Relaxed surfaces of SiTe7Ni12Ge4 (R3m)

Miller indices refer to the conventional cell with roughly a = 7.8 Å, c = 25.6 Å. A slab's termination, or an adsorbate's site, needn't be the most stable one. Unless it was free, the lattice is the bulk crystal's, which may come from another functional.

A (0001) slab (8 Ge, 24 Ni, 2 Si and 14 Te atoms), relaxed in r2SCAN with the first 16 atoms held:
48
Lattice="7.798 0 0 -3.899 6.7533 0 0 0 28.0147" pbc="T T F"
Ni 1.883 1.087 11.125
Ni 5.915 1.087 11.125
Ni 0 4.502 11.1
Ni 3.899 4.579 11.125
Si 0 0 11.938
Te 3.899 0.015 12.346
Te 1.962 3.369 12.346
Te 5.836 3.369 12.346
Te 1.964 1.134 15.727
Te 5.834 1.134 15.727
Te 0 4.502 15.669
Te 3.899 4.486 15.727
Ni 0 2.249 16.952
Ni 3.899 2.251 16.995
Ni -1.951 5.629 16.952
Ni 1.951 5.629 16.952
Te 0 0 7.125
Te -1.931 3.388 7.191
Te 1.931 3.388 7.191
Te 0 6.732 7.191
Ni 1.954 1.128 8.409
Ni 5.844 1.128 8.409
Ni 3.899 4.497 8.409
Ni 0 4.502 8.463
Ni 0 0 9.646
Ge 3.899 2.251 9.605
Ni 3.899 0.008 9.76
Ni 1.957 3.373 9.76
Ni 5.841 3.373 9.76
Ge 0 2.248 9.863
Ge -1.953 5.63 9.863
Ge 1.953 5.63 9.863
Ge 0 0 18.121
Ni 0 4.502 18.182
Ni 1.939 1.12 18.319
Ni 5.859 1.12 18.319
Ni 3.899 4.514 18.319
Ge 3.899 0 18.389
Ge -1.949 3.377 18.389
Ge 1.949 3.377 18.389
Ni 3.899 2.251 19.64
Ni 0 2.328 19.672
Ni -1.883 5.589 19.672
Ni 1.883 5.589 19.672
Si 0 4.502 20.443
Te 1.939 1.119 20.891
Te 5.859 1.119 20.891
Te 3.899 4.515 20.891
